Relaxed surfaces of GeClBr (R3m)

Miller indices refer to the conventional cell with roughly a = 3.9 Å, c = 19.0 Å. A slab's termination, or an adsorbate's site, needn't be the most stable one. Unless it was free, the lattice is the bulk crystal's, which may come from another functional.

A (0001) slab (2 Br, 2 Cl and 2 Ge atoms), relaxed in r2SCAN with the first 2 atoms held:
6
Lattice="3.9651 0 0 -1.9825 3.4339 0 0 0 23.3221" pbc="T T F"
Br 1.983 1.145 10.017
Cl 0 2.289 13.305
Cl 0 0 6.95
Ge 0 2.289 8.378
Ge 1.983 1.145 14.732
Br 0 0 16.371

A (11-20) slab (9 Br, 9 Cl and 9 Ge atoms), relaxed in r2SCAN with the first 9 atoms held:
27
Lattice="6.8677 0 0 2.2892 6.3548 0 0 0 29.7604" pbc="T T F"
Ge 3.434 0.018 12.898
Br 5.723 1.649 12.898
Cl 3.434 4.936 12.898
Ge 6.868 0.018 14.88
Br 2.289 1.649 14.88
Cl 6.868 4.936 14.88
Ge 3.434 0.018 16.863
Br 5.723 1.649 16.863
Cl 3.434 4.936 16.863
Br 2.313 1.435 7.013
Cl 6.854 4.643 7.032
Ge 8.785 5.91 6.975
Ge 3.228 0.036 8.749
Br 5.586 1.367 8.669
Cl 2.996 4.737 8.706
Br 2.484 1.629 10.902
Ge 9.029 6.23 11.017
Cl 7.134 4.816 11.199
Cl 7.134 4.816 18.561
Ge 9.029 6.23 18.744
Br 2.484 1.629 18.859
Ge 3.228 0.036 21.012
Br 5.586 1.367 21.091
Cl 2.996 4.737 21.055
Br 2.313 1.435 22.747
Cl 6.854 4.643 22.729
Ge 8.785 5.91 22.785

A (01-18) slab (16 Br, 16 Cl and 16 Ge atoms), relaxed in r2SCAN with the first 18 atoms held:
48
Lattice="7.9302 0 0 0 11.146 0 0 0 29.5973" pbc="T T F"
Ge 1.983 2.693 12.823
Ge 5.948 2.693 12.823
Br 1.983 5.504 12.858
Br 5.948 5.504 12.858
Cl 1.983 11.139 12.949
Cl 5.948 11.139 12.949
Br 0 2.682 14.816
Br 3.965 2.682 14.816
Ge 0 11.018 14.781
Ge 3.965 11.018 14.781
Cl 0 8.318 14.907
Cl 3.965 8.318 14.907
Ge 1.983 8.197 16.739
Ge 5.948 8.197 16.739
Br 1.983 11.007 16.774
Br 5.948 11.007 16.774
Cl 1.983 5.497 16.864
Cl 5.948 5.497 16.864
Cl 0 9.157 6.554
Cl 3.965 8.499 7.072
Ge 0 0.214 7.23
Ge 2.117 8.406 8.717
Ge 5.814 8.406 8.717
Cl 2.187 5.511 8.847
Cl 5.743 5.511 8.847
Br 1.898 11.082 8.885
Br 6.032 11.082 8.885
Ge 3.965 5.342 10.46
Br 3.965 8.564 10.571
Cl 3.965 2.856 10.768
Br 0 8.205 10.994
Ge 0 5.642 11.11
Cl 0 2.608 11.15
Ge 0 5.312 18.334
Br 3.965 8.292 18.608
Br 0 7.856 18.839
Cl 3.965 2.679 18.884
Ge 3.965 5.031 19.151
Cl 0 2.035 19.318
Br 1.991 5.045 20.898
Br 5.939 5.045 20.898
Ge 1.847 2.252 20.995
Ge 6.083 2.252 20.995
Cl 2.215 10.702 21.046
Cl 5.715 10.702 21.046
Ge 3.965 10.549 22.575
Br 0 2.284 22.848
Br 3.965 1.887 23.176

A (1 0 -1 10) slab (10 Br, 10 Cl and 10 Ge atoms), relaxed in r2SCAN with the first 14 atoms held:
30
Lattice="3.9651 0 0 0 13.092 0 0 0 30.4716" pbc="T T F"
Cl 0 9.484 11.854
Br 1.983 2.884 11.95
Ge 0 1.092 12.821
Cl 1.983 12.486 13.521
Br 0 5.886 13.617
Ge 1.983 4.094 14.488
Cl 0 2.396 15.188
Br 1.983 8.889 15.284
Ge 0 7.096 16.155
Cl 1.983 5.398 16.854
Br 0 11.891 16.951
Ge 1.983 10.098 17.821
Cl 0 8.4 18.521
Br 1.983 1.801 18.617
Br 0 7.119 6.774
Ge 1.983 4.898 7.7
Cl 0 3.513 8.437
Br 1.983 9.847 8.477
Ge 0 8.102 9.085
Cl 1.983 6.037 9.727
Br 0 12.965 10.341
Ge 1.983 11.116 11.298
Ge 0 0.085 19.351
Cl 1.983 11.349 20.074
Br 0 5.329 20.817
Ge 1.983 3.156 21.591
Cl 0 1.572 22.092
Br 1.983 7.958 22.52
Ge 0 6.301 23.102
Cl 1.983 4.073 23.733
